Relaxed point defects in CaScBiSe4 (P2/m)

Each is one defect in a periodic cell, named by the atoms that it adds and removes. Nearby atoms may have rearranged, and its site needn't be the most stable one. Unless it was free, the lattice is the bulk crystal's, which may come from another functional.

Se in place of one Sc atom (Bi8Ca8Sc7Se33, charge +1), loosely relaxed in r2SCAN+rVV10:
56
Lattice="-4.642 8.1049 -6.6641 -4.642 -8.1049 -6.6641 -13.7566 0 0.0004" pbc="T T T"
Se -18.592 0 -11.668
Se -21.685 -1.999 -11.576
Se -14.877 -2.026 -11.603
Se -11.691 -0.005 -11.649
Se -21.687 2 -11.577
Se -14.875 2.024 -11.603
Bi -10.431 -2.06 -10.029
Bi -17.341 -1.988 -10.037
Sc -13.862 -0.002 -10.02
Bi -17.34 1.99 -10.035
Bi -10.433 2.058 -10.037
Sc -13.877 4.051 -9.996
Se -7.179 -0.004 -9.889
Se -9.125 -4.056 -8.375
Se -15.99 -4.043 -8.36
Se -5.979 -2.061 -8.364
Se -12.822 -2.026 -8.411
Se -15.987 0.001 -8.383
Se -12.823 2.021 -8.414
Se -5.974 2.061 -8.36
Se -15.995 4.048 -8.36
Se -9.126 4.054 -8.374
Se -8.997 0.003 -8.328
Ca -11.542 -4.066 -6.672
Ca -18.374 -4.045 -6.676
Ca -18.382 -0.001 -6.677
Ca -18.378 4.044 -6.675
Ca -11.539 4.059 -6.672
Ca -11.679 -0.003 -6.606
Se -7.033 -4.102 -4.985
Se -13.957 -4.05 -4.975
Se -10.216 -2.025 -4.967
Se -7.055 -0.004 -4.994
Se -10.215 2.021 -4.966
Se -13.956 4.046 -4.976
Se -7.032 4.102 -4.982
Se -17.093 -2.025 -4.926
Se -13.974 0.001 -4.947
Se -17.095 2.025 -4.927
Sc -9.2 -0.004 -3.353
Sc -2.306 -4.012 -3.307
Bi -12.642 -2.043 -3.328
Bi -5.767 -2.013 -3.332
Sc -2.337 0 -3.321
Bi -12.639 2.043 -3.327
Bi -5.768 2.013 -3.333
Sc -16.061 4.007 -3.31
Sc -9.236 4.049 -3.33
Se -8.206 -2.037 -1.754
Se -8.208 2.029 -1.755
Se -1.305 -2.02 -1.712
Se -11.339 -0.001 -1.719
Se -4.484 0.001 -1.699
Se -1.303 2.019 -1.711
Ca -13.742 -0.001 -0.016
Ca -6.901 -0.002 -0.015

Se in place of one Sc atom (Bi8Ca8Sc7Se33, charge -1), loosely relaxed in r2SCAN+rVV10:
56
Lattice="-4.642 8.1049 -6.6641 -4.642 -8.1049 -6.6641 -13.7566 0 0.0004" pbc="T T T"
Ca -9.203 0.014 -13.171
Se -18.485 0.008 -11.769
Se -14.846 -2.04 -11.598
Se -11.715 -0.001 -11.626
Se -14.844 2.046 -11.592
Se -7.931 -0.054 -10.413
Bi -17.416 -1.954 -10.069
Bi -17.418 1.962 -10.06
Bi -10.481 -2.123 -10.039
Sc -13.886 0.008 -10.033
Bi -10.431 2.117 -10.043
Sc -13.878 4.063 -9.977
Sc -6.892 -4.122 -9.886
Sc -6.912 4.103 -9.911
Se -15.967 -4.03 -8.38
Se -5.928 -2.139 -8.366
Se -12.818 -2.044 -8.417
Se -16.015 0.002 -8.396
Se -12.812 2.03 -8.416
Se -5.936 2.133 -8.368
Se -15.973 4.043 -8.368
Se -9.139 -4.066 -8.342
Se -9.015 -0.035 -8.268
Se -9.132 4.069 -8.334
Ca -4.722 0.003 -6.759
Ca -18.384 -3.982 -6.693
Ca -11.625 -0.007 -6.654
Ca -18.4 4 -6.699
Ca -11.532 -4.074 -6.641
Ca -11.536 4.062 -6.644
Se -17.017 -5.764 -4.99
Se -7.051 -4.054 -4.957
Se -13.925 -3.982 -4.962
Se -13.922 0.002 -4.951
Se -7.061 -0.008 -4.958
Se -10.21 1.996 -4.958
Se -13.924 3.975 -4.955
Se -7.067 4.042 -4.971
Se -16.984 5.797 -4.97
Se -17.079 -1.962 -4.914
Se -10.209 -2.008 -4.95
Se -17.081 1.988 -4.915
Bi -12.613 -2.03 -3.283
Bi -5.728 -2.003 -3.328
Sc -16.063 0.002 -3.337
Sc -9.196 -0.008 -3.304
Bi -12.604 2.028 -3.282
Bi -5.731 2.004 -3.33
Sc -9.247 4.034 -3.327
Se -8.174 -2.032 -1.735
Se -1.263 -1.958 -1.668
Se -4.439 0.009 -1.691
Se -8.176 2.024 -1.742
Se -1.258 1.962 -1.663
Se -11.307 -0.001 -1.644
Ca -6.824 0 -0.001

Se in place of one Sc atom (Bi8Ca8Sc7Se33, charge -3), relaxed in r2SCAN+rVV10:
56
Lattice="-4.642 8.1049 -6.6641 -4.642 -8.1049 -6.6641 -13.7566 0 0.0004" pbc="T T T"
Ca -22.904 0.009 -13.247
Se -18.494 -0.026 -11.802
Se -11.642 0.013 -11.672
Se -14.815 2.011 -11.661
Bi -10.3 -2.08 -10.136
Bi -17.364 -1.977 -10.131
Sc -13.827 0.005 -10.066
Bi -17.399 1.939 -10.132
Sc -13.838 -4.047 -9.989
Bi -10.193 1.975 -10.038
Sc -13.826 4.003 -10.01
Se -8.48 -0.177 -9.173
Se -16.013 -0.009 -8.457
Se -12.858 1.99 -8.468
Se -5.906 2.129 -8.463
Se -9.09 -4.065 -8.405
Se -15.963 -4.007 -8.376
Se -19.622 -2.161 -8.45
Se -12.786 -2.037 -8.447
Se -15.979 4.014 -8.417
Se -9.023 4.166 -8.434
Se -9.254 0.91 -7.205
Ca -18.479 0.002 -6.825
Ca -11.472 -4.074 -6.7
Ca -18.406 -4.003 -6.701
Ca -11.392 3.918 -6.737
Ca -18.411 4.004 -6.736
Ca -11.464 8.061 -6.691
Ca -11.769 -0.066 -6.631
Se -17.07 -5.875 -5.099
Se -13.897 -4.003 -5.052
Se -17.087 5.896 -5.088
Se -17.079 -1.939 -4.991
Se -7.036 -0.038 -4.968
Se -17.099 1.975 -4.978
Se -13.881 3.967 -5.031
Se -7.101 3.965 -5.026
Se -10.157 6.044 -4.99
Se -7.014 -4.106 -4.942
Se -10.203 -2.059 -4.95
Se -13.963 0.028 -4.895
Se -10.288 2.037 -4.762
Sc -16.046 -4.078 -3.41
Bi -5.711 -2.032 -3.384
Bi -5.744 2.015 -3.383
Sc -16.043 4.084 -3.39
Bi -12.608 -2.073 -3.3
Sc -9.174 -0.045 -3.338
Sc -2.326 0.004 -3.329
Bi -12.67 2.062 -3.208
Se -8.137 -2.086 -1.753
Se -1.268 -1.982 -1.742
Se -11.293 -0.034 -1.691
Se -4.449 0 -1.713
Se -8.147 2.001 -1.744
Se -1.35 2.004 -1.697

Se in place of one Sc atom (Bi8Ca8Sc7Se33, charge -2, atomic moments summing to 0.6 μB), relaxed in r2SCAN+rVV10:
56
Lattice="-4.642 8.1049 -6.6641 -4.642 -8.1049 -6.6641 -13.7566 0 0.0004" pbc="T T T"
Ca -22.924 -0.01 -13.273
Se -18.497 -0.019 -11.794
Se -11.658 -0.014 -11.685
Se -14.811 -2.05 -11.623
Se -14.801 2.019 -11.638
Bi -10.3 2.037 -10.151
Bi -10.313 -2.094 -10.135
Bi -17.387 -1.963 -10.12
Bi -17.395 1.941 -10.13
Sc -13.842 -4.035 -9.967
Sc -13.837 -0.002 -10.036
Sc -13.852 4.009 -9.986
Se -8.381 -0.177 -9.2
Se -19.644 2.134 -8.456
Se -9.104 -4.089 -8.403
Se -15.968 -4.012 -8.38
Se -5.903 -2.159 -8.432
Se -12.782 -2.017 -8.418
Se -16.011 -0.003 -8.446
Se -12.804 1.996 -8.439
Se -15.973 4.02 -8.42
Se -9.085 4.087 -8.407
Se -9.026 0.875 -7.255
Ca -18.464 -0.004 -6.816
Ca -11.484 -4.073 -6.69
Ca -18.386 -4.015 -6.72
Ca -18.4 4.007 -6.735
Ca -11.476 4.008 -6.688
Ca -11.457 8.08 -6.677
Ca -11.669 -0.031 -6.621
Se -17.092 -5.908 -5.088
Se -13.916 -4.017 -5.051
Se -17.095 5.9 -5.078
Se -7.025 -4.1 -4.966
Se -17.087 -1.967 -4.978
Se -7.058 -0.065 -4.979
Se -17.099 1.969 -4.981
Se -13.91 3.98 -5.019
Se -7.092 3.99 -5.013
Se -10.193 -2.046 -4.95
Se -13.941 0.02 -4.936
Se -10.271 2.05 -4.802
Sc -16.04 -4.097 -3.4
Bi -5.708 -2.035 -3.356
Sc -16.069 -0.005 -3.354
Bi -5.743 2.016 -3.385
Sc -16.055 4.07 -3.388
Bi -12.629 -2.07 -3.324
Sc -9.196 -0.029 -3.309
Bi -12.667 2.058 -3.232
Se -8.149 -2.064 -1.75
Se -1.286 -2.002 -1.758
Se -11.311 -0.033 -1.699
Se -4.444 -0.012 -1.721
Se -8.151 2.006 -1.743
Se -1.342 1.99 -1.715

Se in place of one Bi atom (Bi7Ca8Sc8Se33, charge +1), relaxed in r2SCAN+rVV10:
56
Lattice="-4.642 8.1049 -6.6641 -4.642 -8.1049 -6.6641 -13.7566 0 0.0004" pbc="T T T"
Se -21.728 -2.022 -11.595
Se -14.831 -2 -11.611
Se -18.617 0.024 -11.642
Se -14.86 2.029 -11.606
Se -11.598 0.187 -11.538
Se -8.183 2.028 -11.48
Bi -17.281 -2.012 -9.996
Bi -10.404 -2.002 -10.001
Sc -20.707 -0.002 -9.999
Sc -13.854 -0.001 -9.997
Bi -17.282 2.024 -9.999
Se -10.403 2.029 -9.998
Se -9.207 0.19 -8.464
Se -12.624 2.023 -8.517
Se -9.209 3.862 -8.46
Se -15.989 -4.041 -8.368
Se -9.115 -4.027 -8.358
Se -12.835 -2.022 -8.402
Se -5.977 -2.005 -8.385
Se -15.944 0.03 -8.356
Se -5.946 2.026 -8.392
Se -15.946 4.026 -8.356
Ca -11.541 -4.06 -6.676
Ca -18.389 -4.043 -6.687
Ca -18.381 0.007 -6.66
Ca -18.381 4.044 -6.659
Ca -11.528 -0.01 -6.645
Ca -11.532 4.063 -6.645
Se -13.977 -4.083 -4.976
Se -13.931 -0.014 -4.966
Se -7.049 -0.026 -4.974
Se -13.932 4.064 -4.962
Se -7.051 4.073 -4.977
Se -6.957 -4.246 -4.871
Se -10.188 -2.051 -4.949
Se -17.086 -2.029 -4.932
Se -17.081 2.026 -4.927
Se -10.209 2.029 -4.932
Sc -16.067 -4.055 -3.337
Sc -9.215 -4.056 -3.334
Bi -5.76 -2.051 -3.334
Bi -12.639 -2.039 -3.337
Sc -9.196 -0.003 -3.336
Sc -2.326 -0.002 -3.334
Bi -12.639 2.025 -3.335
Bi -5.761 2.028 -3.335
Sc -9.194 4.052 -3.335
Sc -2.329 4.051 -3.332
Se -1.333 -2.055 -1.724
Se -8.191 -2.029 -1.738
Se -11.348 -0.011 -1.705
Se -4.473 -0.021 -1.695
Se -8.198 2.024 -1.742
Se -1.314 2.025 -1.737
Ca -13.749 -0.011 -0.025
Ca -6.898 0.007 -0.008

Ca in place of one Se atom (Bi8Ca9Sc8Se31, charge +4), relaxed in r2SCAN+rVV10:
56
Lattice="-4.642 8.1049 -6.6641 -4.642 -8.1049 -6.6641 -13.7566 0 0.0004" pbc="T T T"
Se -18.483 -0.039 -11.781
Se -11.735 -0.082 -11.712
Se -14.837 1.996 -11.658
Se -21.756 -2.041 -11.602
Se -21.755 1.955 -11.603
Sc -20.462 -0.062 -10.3
Bi -10.551 1.968 -10.161
Bi -17.147 2.004 -10.069
Bi -17.266 -2.084 -10.024
Bi -10.416 -2.057 -9.995
Sc -13.877 -0.064 -10.05
Sc -13.935 -4.076 -9.943
Se -5.941 1.912 -8.481
Se -12.874 1.976 -8.456
Se -16.015 -4.103 -8.377
Se -9.142 -4.064 -8.357
Se -12.859 -2.079 -8.434
Se -6.03 -1.979 -8.448
Se -15.956 -0.045 -8.406
Se -15.95 4.019 -8.408
Se -9.183 4.015 -8.402
Ca -18.372 -4.074 -6.707
Ca -11.584 -4.102 -6.689
Ca -18.295 -0.067 -6.701
Ca -18.255 4.029 -6.714
Ca -11.668 4.039 -6.694
Ca -11.874 -0.062 -6.589
Ca -8.027 2.133 -6.599
Se -7.022 -4.193 -4.999
Se -13.952 -4.117 -4.99
Se -10.227 -2.03 -5.024
Se -7.034 -0.05 -5.018
Se -10.319 1.97 -4.986
Se -13.997 4.017 -4.974
Se -10.224 5.996 -4.966
Se -17.103 -2.087 -4.934
Se -14.065 -0.048 -4.937
Se -17.1 1.99 -4.921
Se -6.951 4.186 -4.915
Sc -16.051 -4.085 -3.403
Sc -9.252 -4.06 -3.375
Bi -12.675 -2.074 -3.353
Bi -5.753 -2.043 -3.339
Sc -9.274 -0.058 -3.326
Sc -2.354 -0.064 -3.318
Bi -12.791 1.988 -3.296
Sc -2.33 4.035 -3.343
Bi -5.682 1.973 -3.246
Se -8.217 -2.058 -1.801
Se -8.217 1.984 -1.793
Se -1.324 -2.11 -1.735
Se -4.482 -0.066 -1.69
Se -11.376 -0.032 -1.735
Se -1.359 2 -1.711
Ca -6.854 -0.05 -0.073
Ca -13.762 -0.05 -0.041

Ca in place of one Se atom (Bi8Ca9Sc8Se31, charge +3, atomic moments summing to 0.5 μB), relaxed in r2SCAN+rVV10:
56
Lattice="-4.642 8.1049 -6.6641 -4.642 -8.1049 -6.6641 -13.7566 0 0.0004" pbc="T T T"
Se -18.504 -0.036 -11.767
Se -11.702 -0.098 -11.682
Se -14.843 1.982 -11.666
Se -21.755 -2.028 -11.598
Se -21.758 1.962 -11.612
Sc -20.506 -0.061 -10.273
Bi -10.486 1.874 -10.073
Bi -17.159 2 -10.071
Bi -17.273 -2.093 -10.025
Sc -13.878 -0.073 -10.046
Bi -10.283 -1.808 -9.818
Se -12.845 -2.078 -8.452
Se -5.938 1.926 -8.482
Se -12.881 1.963 -8.453
Se -16.007 -4.1 -8.397
Se -6.023 -1.988 -8.442
Se -15.966 -0.052 -8.407
Se -15.966 4.012 -8.402
Se -9.175 4.018 -8.402
Se -9.125 -4.044 -8.346
Ca -18.391 -4.08 -6.706
Ca -11.581 -4.103 -6.709
Ca -18.311 -0.06 -6.699
Ca -18.315 4.044 -6.684
Ca -11.669 4.031 -6.704
Ca -11.828 -0.079 -6.627
Ca -8.047 2.104 -6.614
Se -7.01 -4.23 -4.959
Se -13.954 -4.117 -4.998
Se -10.224 -2.052 -5.018
Se -7.047 -0.059 -5.023
Se -10.337 1.956 -4.992
Se -14.003 4.016 -4.982
Se -10.236 6.002 -4.981
Se -17.104 -2.086 -4.948
Se -14.046 -0.051 -4.95
Se -17.103 1.998 -4.931
Se -6.984 4.137 -4.92
Sc -16.06 -4.083 -3.408
Sc -9.237 -4.082 -3.383
Bi -12.67 -2.081 -3.358
Bi -5.764 -2.062 -3.352
Sc -9.27 -0.065 -3.339
Sc -2.366 -0.06 -3.327
Bi -12.789 1.993 -3.303
Bi -5.718 2.055 -3.283
Sc -9.244 4.026 -3.331
Sc -2.344 4.035 -3.341
Se -8.224 -2.063 -1.802
Se -8.229 1.978 -1.795
Se -1.325 -2.102 -1.75
Se -4.489 -0.061 -1.717
Se -11.376 -0.034 -1.743
Se -1.365 1.997 -1.719
Ca -6.859 -0.053 -0.086
Ca -13.763 -0.049 -0.047

Sc in place of one Se atom (Bi8Ca8Sc9Se31, charge +1, atomic moments summing to 1.3 μB), relaxed in r2SCAN+rVV10:
56
Lattice="-4.642 8.1049 -6.6641 -4.642 -8.1049 -6.6641 -13.7566 0 0.0004" pbc="T T T"
Se -18.438 -0.004 -11.771
Se -21.775 2.031 -11.65
Se -21.783 -2.029 -11.649
Se -14.913 -2.036 -11.596
Se -14.91 2.023 -11.595
Se -11.606 -0.003 -11.485
Sc -20.593 -0.001 -10.364
Bi -17.232 -2.008 -10.008
Sc -13.797 -0.002 -9.994
Bi -17.229 2.003 -10.005
Bi -10.193 -1.783 -9.666
Bi -10.184 1.78 -9.666
Se -16.015 -4.067 -8.395
Se -12.839 -2.052 -8.419
Se -6.172 -1.873 -8.384
Se -15.929 -0.001 -8.357
Se -6.16 1.876 -8.385
Se -12.836 2.036 -8.418
Se -16.013 4.06 -8.39
Se -9.09 -4.122 -8.305
Se -9.091 4.121 -8.3
Sc -8.165 0.014 -7.475
Ca -11.587 -4.068 -6.695
Ca -4.735 -4.043 -6.674
Ca -18.276 -0.001 -6.678
Ca -4.739 4.041 -6.672
Ca -11.59 4.054 -6.694
Ca -11.851 -0.007 -6.628
Se -10.217 -1.972 -5.063
Se -10.215 1.954 -5.074
Se -13.956 -4.107 -4.954
Se -17.105 -2.066 -4.961
Se -7.039 -0.007 -5.047
Se -17.104 2.065 -4.961
Se -13.959 4.097 -4.954
Se -7.061 -4.125 -4.94
Se -14.062 -0.009 -4.94
Se -7.062 4.118 -4.94
Sc -2.358 -4.068 -3.381
Sc -9.166 -4.029 -3.402
Bi -5.772 -2.163 -3.359
Sc -9.28 -0.005 -3.379
Bi -5.774 2.157 -3.36
Sc -9.169 4.017 -3.401
Sc -2.363 4.073 -3.383
Bi -12.676 -2.042 -3.347
Sc -2.395 0.002 -3.324
Bi -12.675 2.03 -3.35
Se -1.317 -2.054 -1.774
Se -8.221 -2.021 -1.795
Se -4.482 0.001 -1.751
Se -8.222 2.008 -1.796
Se -1.315 2.054 -1.781
Se -11.375 -0.002 -1.731
Ca -6.819 -0.007 -0.104
Ca -0.088 0 -0.024

Sc in place of one Se atom (Bi8Ca8Sc9Se31, charge +3), relaxed in r2SCAN+rVV10:
56
Lattice="-4.642 8.1049 -6.6641 -4.642 -8.1049 -6.6641 -13.7566 0 0.0004" pbc="T T T"
Se -18.512 0.004 -11.708
Se -21.741 -1.971 -11.568
Se -14.88 -2.004 -11.616
Se -11.661 0.073 -11.634
Se -21.735 2.005 -11.573
Sc -20.541 0.054 -10.212
Bi -17.152 -2.018 -10.006
Sc -13.867 0.055 -10.002
Bi -17.275 2.059 -10.003
Sc -13.891 4.039 -9.983
Sc -6.986 4.046 -9.979
Bi -10.394 -1.739 -9.94
Bi -10.212 1.679 -9.755
Se -12.82 2.063 -8.455
Se -15.949 -4.045 -8.383
Se -12.868 -1.984 -8.437
Se -6.044 -1.943 -8.355
Se -15.958 0.047 -8.365
Se -6.003 1.985 -8.409
Se -16.002 4.106 -8.399
Se -9.135 -3.968 -8.292
Se -9.096 4.051 -8.31
Ca -18.294 -4.072 -6.668
Ca -11.681 -4.064 -6.698
Ca -18.311 0.049 -6.671
Ca -11.78 0.062 -6.651
Ca -11.572 4.079 -6.7
Ca -4.654 4.082 -6.663
Sc -8.016 -2.19 -6.522
Se -7.062 -4.034 -5.057
Se -10.247 -1.987 -5.07
Se -7.091 -0.066 -5.086
Se -10.232 -6.04 -4.967
Se -14.001 -4.059 -4.971
Se -14.032 0.043 -4.963
Se -10.227 2.021 -5.008
Se -13.948 4.114 -4.956
Se -17.082 -2.017 -4.924
Se -17.108 2.091 -4.922
Se -7.01 4.134 -4.923
Bi -12.657 2.055 -3.35
Bi -5.799 2.107 -3.37
Sc -9.193 4.042 -3.394
Sc -16.052 4.07 -3.374
Bi -5.681 -2.091 -3.256
Bi -12.79 -2.008 -3.333
Sc -9.27 0.029 -3.344
Sc -2.358 0.051 -3.324
Se -8.214 -2.013 -1.801
Se -11.363 -0.002 -1.75
Se -8.224 2.013 -1.796
Se -1.311 -2.001 -1.734
Se -4.492 0.011 -1.726
Se -1.321 2.079 -1.732
Ca -6.867 0.015 -0.066
Ca -13.732 0.03 -0.025

Sc in place of one Se atom (Bi8Ca8Sc9Se31, charge +5), relaxed in r2SCAN+rVV10:
56
Lattice="-4.642 8.1049 -6.6641 -4.642 -8.1049 -6.6641 -13.7566 0 0.0004" pbc="T T T"
Se -18.495 0.003 -11.725
Se -11.712 0.039 -11.677
Se -21.752 -1.972 -11.551
Se -14.876 -2.012 -11.602
Se -21.751 2.018 -11.58
Se -14.85 2.088 -11.61
Sc -20.479 0.056 -10.249
Bi -10.552 -1.991 -10.138
Bi -17.14 -2.016 -10.008
Sc -13.883 0.048 -10.011
Bi -17.261 2.059 -10.001
Bi -10.431 2.09 -10.03
Sc -13.943 4.054 -9.921
Se -15.929 -4.053 -8.379
Se -12.874 -1.996 -8.43
Se -15.944 0.051 -8.362
Se -6.014 1.97 -8.422
Se -12.835 2.071 -8.434
Se -16.005 4.114 -8.38
Se -9.132 -3.998 -8.273
Se -6.074 -1.931 -8.343
Se -9.136 4.03 -8.342
Ca -11.679 -4.07 -6.676
Ca -18.22 -4.044 -6.708
Ca -18.29 0.051 -6.678
Ca -18.348 4.067 -6.685
Ca -11.592 4.089 -6.663
Ca -11.835 0.059 -6.59
Sc -7.985 -2.298 -6.51
Se -10.206 -1.982 -5.089
Se -7.06 -0.085 -5.072
Se -13.998 -4.059 -4.971
Se -6.976 -4.117 -4.983
Se -14.051 0.046 -4.951
Se -10.208 2.021 -5.007
Se -7.009 4.167 -4.973
Se -17.083 -2.004 -4.903
Se -17.098 2.078 -4.905
Se -13.95 4.116 -4.938
Sc -16.04 4.061 -3.369
Sc -16.07 -4.056 -3.336
Bi -12.797 -2.001 -3.326
Sc -9.265 0.039 -3.321
Sc -2.327 0.052 -3.318
Bi -12.654 2.047 -3.338
Bi -5.752 2.013 -3.329
Sc -9.238 4.039 -3.347
Bi -5.652 -1.987 -3.208
Se -8.203 -2.005 -1.792
Se -8.203 2.018 -1.792
Se -1.309 -2.017 -1.727
Se -11.358 -0.006 -1.745
Se -4.477 0.045 -1.676
Se -1.308 2.084 -1.715
Ca -13.727 0.019 -0.03
Ca -6.871 0.026 -0.04

Sc in place of one Se atom (Bi8Ca8Sc9Se31, charge -1), loosely relaxed in r2SCAN+rVV10:
56
Lattice="-4.642 8.1049 -6.6641 -4.642 -8.1049 -6.6641 -13.7566 0 0.0004" pbc="T T T"
Se -18.52 0.031 -11.704
Se -11.748 0.089 -11.738
Se -21.732 -1.953 -11.643
Bi -17.186 -1.953 -10.092
Sc -20.757 0.122 -10.144
Sc -13.748 0.15 -10.145
Bi -17.278 2.097 -10.066
Bi -10.417 -1.63 -9.997
Se -12.856 2.115 -8.575
Se -12.9 -1.97 -8.514
Se -15.985 0.075 -8.451
Se -5.901 2.095 -8.452
Se -9.142 4.107 -8.457
Se -15.983 -3.997 -8.401
Se -9.152 -3.93 -8.37
Se -5.952 -1.994 -8.404
Se -16.05 4.15 -8.431
Bi -9.161 0.384 -8.231
Ca -11.674 -3.999 -6.755
Ca -11.52 4.007 -6.848
Sc -8.134 -1.992 -6.731
Ca -18.328 0.081 -6.74
Ca -11.842 0.095 -6.735
Ca -4.706 4.15 -6.684
Ca -4.709 -7.987 -6.618
Ca -18.374 -4.07 -6.636
Se -10.245 -5.992 -5.075
Se -7.107 -3.893 -5.113
Se -7.092 0.031 -5.068
Se -17.1 -6.031 -4.989
Se -13.984 -3.981 -5.022
Se -17.109 -1.96 -4.973
Se -10.302 -1.97 -5.045
Se -14.068 0.098 -4.962
Se -10.316 2.04 -4.956
Se -17.149 2.123 -4.96
Se -7.125 4.037 -5.033
Se -13.95 4.102 -5.006
Se -10.27 6.09 -5.034
Sc -9.181 -4.069 -3.393
Sc -2.455 -4.094 -3.396
Sc -9.29 0.038 -3.361
Bi -5.855 2.134 -3.434
Sc -16.066 4.123 -3.416
Sc -9.234 4.084 -3.443
Bi -5.707 -2.071 -3.307
Bi -12.798 -1.991 -3.334
Sc -2.384 0.077 -3.329
Bi -12.679 2.097 -3.328
Se -8.225 -1.994 -1.813
Se -1.345 -1.955 -1.765
Se -4.517 0.073 -1.757
Se -8.249 2.04 -1.81
Se -1.377 2.113 -1.756
Se -11.384 0.03 -1.743
Ca -6.902 0.025 -0.078

Sc in place of one Se atom (Bi8Ca8Sc9Se31, charge +2, atomic moments summing to 0.6 μB), relaxed in r2SCAN+rVV10:
56
Lattice="-4.642 8.1049 -6.6641 -4.642 -8.1049 -6.6641 -13.7566 0 0.0004" pbc="T T T"
Se -18.45 -0.001 -11.764
Se -21.793 -2.018 -11.652
Se -21.788 2.024 -11.653
Se -14.924 -2.041 -11.59
Se -11.664 -0.008 -11.57
Se -14.914 2.025 -11.592
Sc -20.577 -0.001 -10.368
Bi -17.226 -2.018 -10.001
Sc -13.85 -0.004 -9.974
Bi -17.22 2.012 -10.002
Bi -10.307 -1.796 -9.814
Bi -10.308 1.794 -9.827
Se -16.01 -4.076 -8.396
Se -12.855 -2.045 -8.425
Se -6.206 -1.853 -8.366
Se -6.177 1.867 -8.365
Se -12.852 2.027 -8.425
Se -16.008 4.071 -8.392
Se -9.107 -4.058 -8.313
Se -15.936 -0.002 -8.343
Se -9.102 4.044 -8.304
Sc -8.048 0.031 -7.368
Ca -11.598 -4.064 -6.69
Ca -4.714 -4.042 -6.682
Ca -18.26 0.001 -6.657
Ca -11.6 4.046 -6.687
Ca -4.718 4.045 -6.68
Ca -11.815 -0.009 -6.634
Se -10.188 -1.979 -5.072
Se -10.181 1.954 -5.085
Se -14.051 -0.009 -4.96
Se -6.992 -0.015 -4.985
Se -7.03 -4.168 -4.913
Se -13.963 -4.12 -4.949
Se -17.098 -2.072 -4.948
Se -17.098 2.074 -4.95
Se -13.968 4.112 -4.949
Se -7.033 4.165 -4.911
Sc -2.364 -4.075 -3.378
Sc -9.184 -4.023 -3.383
Bi -12.682 -2.041 -3.361
Sc -9.275 -0.009 -3.37
Bi -12.682 2.028 -3.362
Sc -9.186 4.009 -3.385
Sc -2.369 4.077 -3.38
Bi -5.729 -2.174 -3.297
Sc -2.372 0.002 -3.33
Bi -5.737 2.163 -3.305
Se -1.316 -2.058 -1.78
Se -8.214 -2.027 -1.788
Se -8.217 2.01 -1.793
Se -1.31 2.061 -1.785
Se -11.37 -0.001 -1.748
Se -4.467 0.003 -1.734
Ca -6.83 -0.007 -0.102
Ca -0.058 0 -0.057

Sc in place of one Se atom (Bi8Ca8Sc9Se31, charge +4, atomic moments summing to 0.6 μB), relaxed in r2SCAN+rVV10:
56
Lattice="-4.642 8.1049 -6.6641 -4.642 -8.1049 -6.6641 -13.7566 0 0.0004" pbc="T T T"
Se -18.508 0.006 -11.72
Se -21.751 -1.97 -11.562
Se -14.881 -1.995 -11.616
Se -11.657 0.118 -11.625
Se -21.764 2.011 -11.552
Sc -20.507 0.06 -10.225
Bi -10.503 -1.9 -10.068
Bi -17.154 -2.014 -10.013
Sc -13.878 0.066 -10.016
Bi -17.27 2.072 -10.006
Sc -13.895 4.05 -9.983
Bi -10.175 1.67 -9.672
Se -12.796 2.075 -8.468
Se -15.953 -4.046 -8.377
Se -12.888 -1.984 -8.434
Se -6.061 -1.94 -8.351
Se -15.947 0.061 -8.371
Se -6.008 1.985 -8.41
Se -15.986 4.105 -8.402
Se -9.141 -3.995 -8.295
Se -9.129 4.026 -8.34
Ca -18.284 -4.067 -6.673
Ca -11.683 -4.062 -6.691
Ca -18.299 0.048 -6.679
Ca -18.358 4.079 -6.685
Ca -11.596 4.094 -6.685
Ca -11.811 0.071 -6.625
Sc -7.994 -2.246 -6.502
Se -10.234 -1.977 -5.086
Se -7.08 -0.061 -5.088
Se -10.232 -6.031 -4.968
Se -14.008 -4.056 -4.981
Se -7.024 -4.07 -5.019
Se -14.042 0.039 -4.957
Se -10.21 2.04 -5.012
Se -13.956 4.123 -4.954
Se -17.085 -2.014 -4.919
Se -17.1 2.083 -4.917
Se -6.993 4.212 -4.934
Bi -12.662 2.062 -3.351
Sc -16.049 4.067 -3.369
Sc -9.237 4.06 -3.36
Sc -2.323 -4.051 -3.33
Bi -5.7 -2.072 -3.273
Bi -12.791 -2.009 -3.329
Sc -9.267 0.045 -3.34
Sc -2.349 0.047 -3.327
Bi -5.751 2.037 -3.324
Se -8.221 -2.003 -1.805
Se -11.366 0.003 -1.757
Se -8.217 2.026 -1.801
Se -1.316 -2.008 -1.728
Se -4.493 0.025 -1.71
Se -1.314 2.076 -1.734
Ca -6.879 0.024 -0.067
Ca -13.733 0.032 -0.028
